Relaxed structures: I4/mmm Sr4As2O(001) on Pm-3m BaZrO3(100)

4 cells of Sr4As2O(001) on 5 of BaZrO3(100), with [100] along [012]; the film is strained by −3.1% and −3.1% in the plane and +1.6% along its normal. The learned potential PET-MAD placed the film on the substrate, for up to three pairs of terminations. DFT then relaxed up to 6 Å on each side of the interface, with the rest of the substrate held and the rest of the film rigid, and the same atoms of each slab alone.

The interface (24 As, 25 Ba, 87 O, 48 Sr and 25 Zr atoms), relaxed in r2SCAN+rVV10:
209
Lattice="4.1947 8.3894 0 -8.3894 4.1947 0 0 0 57.6" pbc="T T F"
O -2.106 2.092 7.01
O -6.301 6.287 7.01
O -2.106 6.287 7.01
O 2.089 6.287 7.01
O -2.106 10.481 7.01
Ba -8.383 4.197 7.16
Ba -4.188 4.197 7.16
Ba 0.007 4.197 7.16
Ba -4.188 8.392 7.16
Ba 0.007 8.392 7.16
Zr -2.097 2.097 9.051
O -0.001 2.091 9.077
O -6.294 4.192 9.077
O -2.1 4.192 9.077
O 2.095 4.192 9.077
Zr -6.291 6.291 9.051
O -4.196 6.285 9.077
Zr -2.097 6.291 9.051
O -0.001 6.285 9.077
Zr 2.098 6.291 9.051
O -2.1 8.387 9.077
O 2.095 8.387 9.077
O -4.196 10.48 9.077
Zr -2.097 10.486 9.051
O -0.001 10.48 9.077
Ba 0 -0.001 11.225
O -2.098 2.096 11.202
Ba -4.195 4.194 11.225
Ba 0 4.194 11.225
O -6.293 6.29 11.202
O -2.098 6.29 11.202
O 2.097 6.29 11.202
Ba -4.194 8.389 11.225
Ba 0 8.389 11.225
O -2.098 10.485 11.202
O -4.195 2.097 13.292
Zr -2.097 2.097 13.292
O 0 2.097 13.292
O -6.292 4.195 13.292
O -2.097 4.195 13.292
O 2.097 4.195 13.292
Zr -6.292 6.292 13.292
O -4.195 6.292 13.292
Zr -2.097 6.292 13.292
O 0 6.292 13.292
Zr 2.097 6.292 13.292
O -2.097 8.389 13.292
O 2.097 8.389 13.292
O -4.195 10.487 13.292
Zr -2.097 10.487 13.292
Ba 0 0 15.389
O -2.097 2.097 15.389
Ba -4.195 4.195 15.389
Ba 0 4.195 15.389
O -6.292 6.292 15.389
O -2.097 6.292 15.389
O 2.097 6.292 15.389
Ba -4.195 8.389 15.389
Ba 0 8.389 15.389
O -2.097 10.487 15.389
O -4.195 2.097 17.486
Zr -2.097 2.097 17.486
O 0 2.097 17.486
O -6.292 4.195 17.486
O -2.097 4.195 17.486
O 2.097 4.195 17.486
Zr -6.292 6.292 17.486
O -4.195 6.292 17.486
Zr -2.097 6.292 17.486
O 0 6.292 17.486
Zr 2.097 6.292 17.486
O -2.097 8.389 17.486
O 2.097 8.389 17.486
O -4.195 10.487 17.486
Zr -2.097 10.487 17.486
Ba 0 0 19.584
O -2.097 2.097 19.584
Ba -4.195 4.195 19.584
Ba 0 4.195 19.584
O -6.292 6.292 19.584
O -2.097 6.292 19.584
O 2.097 6.292 19.584
Ba -4.195 8.389 19.584
Ba 0 8.389 19.584
O -2.097 10.487 19.584
Zr -6.299 6.292 21.648
O -4.19 6.3 21.636
O -4.2 10.481 21.633
Zr -2.091 10.488 21.65
O -4.199 2.101 21.682
Zr -2.097 2.097 21.677
O 0.005 2.094 21.674
O -6.291 4.195 21.673
O -2.1 4.201 21.682
O 2.093 4.197 21.668
Zr -2.111 6.305 21.689
O 0 6.292 21.713
Zr 2.112 6.279 21.688
O -2.092 8.387 21.666
O 2.099 8.384 21.681
O -6.168 6.316 23.736
O -2.236 10.46 23.736
O -2.086 2.096 23.763
Ba -4.138 4.254 23.793
Ba -0.043 4.286 23.794
O -2.173 6.304 23.845
O 2.175 6.284 23.844
Ba 0.042 8.294 23.794
Ba 4.139 8.334 23.797
Ba -4.194 8.389 23.831
O -0.05 2.17 25.499
O 0.048 10.431 25.465
O -6.292 4.195 25.64
Zr -6.43 6.257 25.689
Zr -1.955 10.521 25.69
Zr -2.102 2.097 25.787
O 1.935 4.158 25.773
O -1.927 8.427 25.779
O -2.024 4.21 25.913
O 2.016 8.377 25.914
Zr 2.202 6.197 25.982
O -4.284 6.314 26.012
O 0 6.288 26.005
Zr -2.199 6.385 25.986
O -4.106 10.466 26.013
Sr -0.197 4.263 27.659
Sr 0.207 8.295 27.674
Sr -4.879 5.766 28.476
Sr -3.508 10.987 28.478
As -4.467 2.76 28.745
As 0.271 1.409 28.764
As 2.116 5.717 28.884
As -2.117 6.851 28.886
Sr -2.101 2.095 30.785
Sr -4.2 8.384 30.994
O -5.178 6.242 31.055
O -3.21 10.52 31.053
Sr 1.07 3.152 31.217
Sr 0.004 6.283 31.163
Sr -1.072 9.412 31.214
Sr -6.29 4.186 31.322
Sr -3.072 5.184 31.386
Sr 3.078 7.399 31.378
O -1.017 4.123 31.568
O 1.018 8.449 31.564
As 0.002 1.042 33.454
As -4.192 3.139 33.454
As 2.1 5.237 33.454
As -2.095 7.334 33.454
Sr -1.049 4.189 34.063
Sr -5.243 6.287 34.063
Sr 1.049 8.384 34.063
Sr -3.146 10.481 34.063
Sr 0 1.043 36.595
Sr -4.195 3.14 36.595
Sr 2.097 5.237 36.595
Sr -2.098 7.335 36.595
As -1.049 4.187 37.205
As -5.243 6.284 37.205
As 1.049 8.382 37.205
As -3.146 10.479 37.205
O 0 1.043 39.468
Sr -2.098 2.091 39.471
O -4.195 3.14 39.468
Sr 1.049 3.14 39.471
Sr -6.292 4.189 39.471
Sr -3.146 5.237 39.471
O 2.097 5.238 39.468
Sr 0 6.286 39.471
O -2.098 7.335 39.468
Sr 3.147 7.334 39.471
Sr -4.195 8.383 39.471
Sr -1.048 9.432 39.471
As -1.046 4.188 41.736
As -5.241 6.285 41.736
As 1.051 8.383 41.736
As -3.144 10.48 41.736
Sr 0 1.043 42.345
Sr -4.195 3.141 42.345
Sr 2.098 5.238 42.345
Sr -2.097 7.335 42.345
Sr -1.049 4.189 44.877
Sr -5.244 6.286 44.877
Sr 1.048 8.383 44.877
Sr -3.147 10.481 44.877
As 0 1.041 45.487
As -4.195 3.138 45.487
As 2.098 5.235 45.487
As -2.097 7.333 45.487
Sr -2.1 2.091 47.805
Sr 1.045 3.137 47.809
Sr -6.294 4.188 47.805
Sr -3.15 5.234 47.809
Sr -0.002 6.285 47.805
Sr 3.142 7.331 47.809
Sr -4.197 8.383 47.805
Sr -1.053 9.429 47.809
O -1.052 4.188 47.984
O -5.246 6.285 47.984
O 1.046 8.383 47.984
O -3.149 10.48 47.984
As 0 1.038 50.04
As -4.195 3.136 50.04
As 2.097 5.233 50.04
As -2.098 7.33 50.04
Sr -1.051 4.196 50.598
Sr -5.246 6.294 50.598
Sr 1.046 8.391 50.598
Sr -3.148 10.488 50.598

The strained slab of I4/mmm Sr4As2O(001) alone (24 As, 12 O and 48 Sr atoms), relaxed in r2SCAN+rVV10:
84
Lattice="4.1947 8.3894 0 -8.3894 4.1947 0 0 0 35.84" pbc="T T F"
Sr -1.047 4.19 6.808
Sr -5.242 6.288 6.808
Sr 1.05 8.386 6.808
Sr -3.144 10.482 6.808
As 0.001 1.046 7.338
As -4.193 3.143 7.339
As 2.098 5.239 7.338
As -2.096 7.336 7.338
O -1.047 4.19 9.386
O -5.242 6.288 9.383
O 1.05 8.385 9.377
O -3.145 10.482 9.375
Sr -2.119 2.104 9.576
Sr 1.038 3.118 9.574
Sr -6.268 4.179 9.575
Sr -3.133 5.262 9.573
Sr 0.024 6.276 9.575
Sr 3.159 7.359 9.571
Sr -4.217 8.397 9.576
Sr -1.059 9.41 9.572
As 0.002 1.043 11.906
As -4.193 3.141 11.906
As 2.099 5.238 11.906
As -2.095 7.335 11.906
Sr -1.049 4.191 12.515
Sr -5.244 6.288 12.515
Sr 1.048 8.385 12.515
Sr -3.146 10.482 12.515
Sr -0.001 1.044 15.047
Sr -4.196 3.141 15.047
Sr 2.096 5.239 15.047
Sr -2.098 7.336 15.047
As -1.049 4.188 15.657
As -5.244 6.285 15.657
As 1.048 8.383 15.657
As -3.146 10.48 15.657
O -0.001 1.044 17.92
Sr -2.098 2.093 17.922
O -4.195 3.142 17.92
Sr 1.049 3.141 17.923
Sr -6.293 4.19 17.922
Sr -3.146 5.238 17.923
O 2.097 5.239 17.92
Sr -0.001 6.287 17.922
O -2.098 7.336 17.92
Sr 3.146 7.336 17.923
Sr -4.195 8.385 17.922
Sr -1.049 9.433 17.923
As -1.047 4.189 20.188
As -5.241 6.287 20.188
As 1.051 8.384 20.188
As -3.144 10.481 20.188
Sr 0 1.044 20.797
Sr -4.195 3.142 20.797
Sr 2.097 5.239 20.797
Sr -2.098 7.337 20.797
Sr -1.05 4.19 23.328
Sr -5.244 6.287 23.328
Sr 1.048 8.385 23.328
Sr -3.147 10.482 23.328
As 0 1.042 23.939
As -4.195 3.139 23.939
As 2.097 5.237 23.939
As -2.098 7.334 23.939
Sr -2.1 2.092 26.257
Sr 1.044 3.138 26.26
Sr -6.295 4.189 26.257
Sr -3.15 5.235 26.26
Sr -0.003 6.286 26.257
Sr 3.142 7.332 26.26
Sr -4.197 8.384 26.257
Sr -1.053 9.43 26.26
O -1.052 4.189 26.436
O -5.247 6.287 26.436
O 1.045 8.384 26.436
O -3.149 10.481 26.436
As -0.001 1.04 28.492
As -4.195 3.137 28.492
As 2.097 5.234 28.492
As -2.098 7.332 28.492
Sr -1.051 4.197 29.05
Sr -5.246 6.295 29.05
Sr 1.046 8.392 29.05
Sr -3.149 10.489 29.05

The interface (24 As, 25 Ba, 87 O, 48 Sr and 25 Zr atoms), relaxed in r2SCAN+rVV10:
209
Lattice="4.1947 8.3894 0 -8.3894 4.1947 0 0 0 57.6" pbc="T T F"
Zr -2.099 2.093 7.019
O 0.002 2.095 6.991
O -6.289 4.192 6.992
O -2.094 4.192 6.992
Zr -6.294 6.288 7.019
O -4.192 6.289 6.991
Zr -2.099 6.288 7.019
O 0.002 6.289 6.991
Zr 2.096 6.288 7.019
O -6.289 8.387 6.992
O -2.094 8.387 6.992
O 2.101 8.387 6.992
O -4.192 10.484 6.991
Zr -2.099 10.483 7.019
O 0.002 10.484 6.991
Ba -4.197 4.192 8.926
Ba -0.002 4.192 8.926
Ba -4.197 8.387 8.926
Ba -0.002 8.387 8.926
Ba 4.193 8.387 8.926
O -2.095 2.096 9.001
O -6.29 6.29 9.001
O -2.095 6.29 9.001
O 2.1 6.291 9.001
O -2.095 10.485 9.001
Zr -2.1 2.096 11.121
O 0.001 2.095 11.112
O -6.289 4.194 11.113
O -2.094 4.194 11.113
Zr -6.294 6.291 11.121
O -4.193 6.289 11.112
Zr -2.1 6.291 11.121
O 0.001 6.289 11.112
Zr 2.095 6.291 11.121
O -6.289 8.388 11.113
O -2.094 8.388 11.113
O 2.1 8.388 11.113
O -4.193 10.484 11.112
Zr -2.1 10.486 11.121
O 0.001 10.484 11.112
Ba 0 0 13.196
O -2.097 2.097 13.196
Ba -4.195 4.195 13.196
Ba 0 4.195 13.196
O -6.292 6.292 13.196
O -2.097 6.292 13.196
O 2.097 6.292 13.196
Ba -4.195 8.389 13.196
Ba 0 8.389 13.196
O -2.097 10.487 13.196
O -4.195 2.097 15.294
Zr -2.097 2.097 15.294
O 0 2.097 15.294
O -6.292 4.195 15.294
O -2.097 4.195 15.294
O 2.097 4.195 15.294
Zr -6.292 6.292 15.294
O -4.195 6.292 15.294
Zr -2.097 6.292 15.294
O 0 6.292 15.294
Zr 2.097 6.292 15.294
O -2.097 8.389 15.294
O 2.097 8.389 15.294
O -4.195 10.487 15.294
Zr -2.097 10.487 15.294
Ba 0 0 17.391
O -2.097 2.097 17.391
Ba -4.195 4.195 17.391
Ba 0 4.195 17.391
O -6.292 6.292 17.391
O -2.097 6.292 17.391
O 2.097 6.292 17.391
Ba -4.195 8.389 17.391
Ba 0 8.389 17.391
O -2.097 10.487 17.391
O -4.195 2.097 19.488
Zr -2.097 2.097 19.488
O 0 2.097 19.488
O -6.292 4.195 19.488
O -2.097 4.195 19.488
O 2.097 4.195 19.488
Zr -6.292 6.292 19.488
O -4.195 6.292 19.488
Zr -2.097 6.292 19.488
O 0 6.292 19.488
Zr 2.097 6.292 19.488
O -2.097 8.389 19.488
O 2.097 8.389 19.488
O -4.195 10.487 19.488
Zr -2.097 10.487 19.488
O -2.096 6.276 21.513
O -2.114 2.093 21.607
Ba -8.384 4.192 21.566
Ba -4.203 4.186 21.557
Ba 0.01 4.187 21.558
O -6.303 6.305 21.603
O 2.106 6.269 21.605
Ba -4.208 8.397 21.553
Ba 0.006 8.404 21.555
O -2.08 10.504 21.598
O -2.047 8.4 23.532
O -2.122 4.192 23.611
O -4.202 6.324 23.568
Zr -2.099 6.307 23.6
O 0.006 6.25 23.582
Zr -2.046 2.105 23.744
O 0.039 2.08 23.677
O -6.296 4.148 23.674
Zr -6.281 6.24 23.749
Zr 2.08 6.332 23.743
O 2.1 8.42 23.688
O -4.233 10.478 23.683
Zr -2.14 10.465 23.743
O -4.188 2.1 23.902
O 2.089 4.187 23.905
Ba -3.957 4.179 25.629
O -2.117 6.364 25.577
Ba -4.252 8.176 25.645
Ba 0.004 4.446 25.654
Ba -0.217 8.44 25.66
Ba -4.179 12.553 25.656
O -1.795 2.323 25.831
O -6.03 5.964 25.826
O 1.854 6.556 25.837
O -2.383 10.208 25.821
Sr -1.335 2.709 28.239
Sr -5.565 5.44 28.32
Sr 1.414 6.958 28.298
Sr -2.848 9.682 28.364
As -2.028 6.09 28.832
As -6.256 8.296 28.919
As 0.05 10.338 28.918
As -4.174 12.506 29.007
O -3.058 9.359 30.973
Sr -3.117 4.104 31.123
Sr 0.004 5.1 31.137
O -5.229 5.172 31.15
Sr -4.096 7.23 31.09
Sr -0.991 8.212 31.096
Sr -7.323 6.217 31.298
O 1.114 7.178 31.273
Sr 2.105 9.306 31.297
Sr -5.187 10.331 31.291
Sr -2.015 11.438 31.299
O -1.052 3.012 31.439
As -2.056 6.172 33.479
As -6.25 8.269 33.479
As 0.042 10.366 33.479
As -4.153 12.464 33.479
Sr -1.009 3.027 34.088
Sr -5.204 5.124 34.088
Sr 1.088 7.221 34.088
Sr -3.107 9.319 34.088
Sr -2.059 6.172 36.619
Sr -6.253 8.27 36.619
Sr 0.039 10.367 36.619
Sr -4.156 12.464 36.619
As -1.009 3.024 37.229
As -5.204 5.122 37.229
As 1.088 7.219 37.229
As -3.107 9.316 37.229
Sr -3.106 4.075 39.495
Sr 0.039 5.124 39.495
Sr -7.301 6.172 39.495
O -2.058 6.173 39.493
Sr -4.156 7.221 39.495
O -6.253 8.27 39.493
Sr -1.009 8.269 39.495
Sr 2.137 9.318 39.495
Sr -5.204 10.367 39.495
O 0.039 10.367 39.493
Sr -2.058 11.416 39.495
O -4.156 12.465 39.493
As -1.007 3.026 41.761
As -5.202 5.123 41.761
As 1.09 7.22 41.761
As -3.104 9.318 41.761
Sr -2.058 6.173 42.37
Sr -6.253 8.27 42.37
Sr 0.039 10.367 42.37
Sr -4.155 12.465 42.37
Sr -1.01 3.026 44.901
Sr -5.205 5.123 44.901
Sr 1.088 7.221 44.901
Sr -3.107 9.318 44.901
As -2.058 6.17 45.511
As -6.253 8.268 45.511
As 0.04 10.365 45.511
As -4.155 12.462 45.511
Sr -3.111 4.071 47.833
Sr 0.037 5.123 47.83
Sr -7.305 6.169 47.833
Sr -4.158 7.22 47.83
Sr -1.013 8.266 47.833
Sr 2.135 9.318 47.83
Sr -5.208 10.364 47.833
Sr -2.06 11.415 47.83
O -1.012 3.026 48.009
O -5.207 5.123 48.009
O 1.085 7.22 48.009
O -3.11 9.318 48.009
As -2.058 6.168 50.065
As -6.253 8.265 50.065
As 0.039 10.363 50.065
As -4.156 12.46 50.065
Sr -1.012 3.034 50.622
Sr -5.206 5.131 50.622
Sr 1.086 7.229 50.622
Sr -3.109 9.326 50.622
